Trigonal FrBiCl6 from first principles

FrBiCl6 was modelled from FrBiF6 (R-3; itself a constructed crystal) by replacing F by Cl.

The geometry is from r2SCAN (500 eV cutoff) under symmetry constraints. Values from the hybrid HSE06, PBEsol and the machine-learned potential PET-MAD-S 1.6 follow a separate relaxation.

Computing times, on virtual CPUs of a shared AMD EPYC server
Method | k-points | One run
r2SCAN | 4×4×4 | 32 s on 1 CPU
PBEsol | 4×4×4 | 18 s on 1 CPU
HSE06 | 3×3×3 | 35 s on 2 CPUs
PET-MAD-S 1.6 | n/a | under 1 s on 1 CPU
One run is the wall time to compute the 8-atom cell from scratch, at fixed geometry with those k-points, plus any analysis of its bands, orbitals and charges, which differs between methods. Semilocal runs correct the energies, forces and stresses of HSE06 for a coarse k-mesh, and a single run's time leaves them out.

Spin-orbit coupling is left out of the properties listed below, though the crystal holds Bi. The HSE06 k-mesh is coarse, which can put its gap about 0.05 eV off.

data_FrBiCl6
_symmetry_space_group_name_H-M 'R-3'
_symmetry_Int_Tables_number 148
_cell_length_a 9.879
_cell_length_b 9.879
_cell_length_c 9.237
_cell_angle_alpha 90
_cell_angle_beta 90
_cell_angle_gamma 120
loop_
_atom_site_label
_atom_site_fract_x
_atom_site_fract_y
_atom_site_fract_z
Cl1 0.2802 0.4402 0.0079
Bi1 0 0 0.5
Fr1 0 0 0

Bi has 6 Cl at 2.50 Å.

Property | Method and value
Band gap (eV) | r2SCAN gives 1.21, HSE06 gives 2.20, PBEsol gives 0.92
Formation energy (eV/atom) | r2SCAN gives −1.131, HSE06 gives −0.975, PBEsol gives −0.978, PET-MAD-S 1.6 gives −1.159
Volume per atom (Å³) | r2SCAN gives 32.53, HSE06 gives 35.25, PBEsol gives 31.49, PET-MAD-S 1.6 gives 31.49
Mean static permittivity | r2SCAN gives 6.1
Bulk modulus (GPa) | PBEsol gives 8, PET-MAD-S 1.6 gives 14
Harmonic-mean electron mass (m_e) | HSE06 gives 1.114
Mean electronic permittivity | r2SCAN gives 3.41
Shear modulus (GPa) | PBEsol gives 3, PET-MAD-S 1.6 gives 6
Debye temperature from elasticity (K) | PBEsol gives 89, PET-MAD-S 1.6 gives 122

In r2SCAN the gap is indirect; the valence edge is mainly Cl p; the conduction edge is mainly Cl p and Bi s.

At 0 K, r2SCAN finds no imaginary vibration at the zone centre.